Relaxed surfaces of CuAu3 (I4/mmm)

Miller indices refer to the conventional cell with roughly a = 4.0 Å, c = 8.0 Å. A slab's termination, or an adsorbate's site, needn't be the most stable one. Unless it was free, the lattice is the bulk crystal's, which may come from another functional.

A (112) slab (12 Au and 4 Cu atoms), relaxed in r2SCAN:
16
Lattice="4.9373 0 0 0 5.6483 0 0 0 21.1695" pbc="T T F"
Au 2.512 1.405 7.081
Au 4.937 2.824 7.06
Au 2.512 4.244 7.081
Cu 0.019 0 7.272
Au 0.858 1.419 9.433
Cu 3.333 2.824 9.42
Au 0.858 4.229 9.433
Au 3.306 0 9.451
Cu 1.695 0 11.75
Au 4.17 1.405 11.737
Au 1.722 2.824 11.719
Au 4.17 4.244 11.737
Cu 0.072 2.824 13.897
Au 0.092 0 14.109
Au 2.516 1.419 14.088
Au 2.516 4.229 14.088

A (112) slab with OH added as an adsorbate (24 Au, 8 Cu, 1 H and 1 O atoms), relaxed in r2SCAN with the first 16 atoms held:
34
Lattice="4.9373 5.6483 0 -4.9373 5.6483 0 0 0 21.1695" pbc="T T F"
Au -0.001 2.824 5.81
Au -2.425 4.244 5.831
Au 2.512 4.244 5.831
Au -2.425 7.053 5.831
Au 2.512 7.053 5.831
Au -0.001 8.472 5.81
Cu -4.918 5.648 6.022
Cu 0.019 5.648 6.022
Au 0.858 1.419 8.183
Cu -1.604 2.824 8.17
Au 0.858 4.229 8.183
Au -1.631 5.648 8.201
Au 3.306 5.648 8.201
Au 0.858 7.068 8.183
Cu -1.604 8.472 8.17
Au 0.858 9.877 8.183
Au 1.734 8.466 10.432
Au -0.764 1.392 10.482
Au 1.679 2.839 10.509
Cu -3.256 5.626 10.474
Cu 1.654 5.617 10.512
Au -0.784 7.047 10.481
Au -0.815 9.875 10.468
Au -0.752 4.252 10.551
Cu 0.085 8.453 12.627
Cu -0.103 2.575 12.709
Au -2.493 4.153 12.806
Au -2.527 6.972 12.773
Au 2.48 6.976 12.781
Au 2.686 4.128 12.899
Au -0.015 5.849 12.91
Au 0.069 11.206 12.877
O 0.614 3.838 13.991
H 0.594 3.693 14.943

A (112) slab with O2H added as an adsorbate (24 Au, 8 Cu, 1 H and 2 O atoms), relaxed in r2SCAN with the first 16 atoms held:
35
Lattice="4.9373 5.6483 0 -4.9373 5.6483 0 0 0 21.1695" pbc="T T F"
Au -0.001 2.824 5.81
Au -2.425 4.244 5.831
Au 2.512 4.244 5.831
Au -2.425 7.053 5.831
Au 2.512 7.053 5.831
Au -0.001 8.472 5.81
Cu -4.918 5.648 6.022
Cu 0.019 5.648 6.022
Au 0.858 1.419 8.183
Cu -1.604 2.824 8.17
Au 0.858 4.229 8.183
Au -1.631 5.648 8.201
Au 3.306 5.648 8.201
Au 0.858 7.068 8.183
Cu -1.604 8.472 8.17
Au 0.858 9.877 8.183
Au 1.722 8.498 10.431
Au -0.782 1.419 10.53
Au 1.689 2.817 10.499
Au -0.756 4.254 10.497
Cu -3.272 5.693 10.532
Cu 1.674 5.666 10.478
Au -0.79 7.07 10.469
Au -0.775 9.922 10.492
Cu 0.048 8.557 12.631
Cu -0.096 2.953 12.727
Au -2.484 4.286 12.791
Au 2.45 4.297 12.785
Au -2.285 7.134 12.83
Au 2.347 7.113 12.781
Au 0.039 5.641 12.901
Au 0.016 11.246 12.88
O 0.015 1.829 14.316
O 1.336 1.853 14.971
H 1.371 2.77 15.286
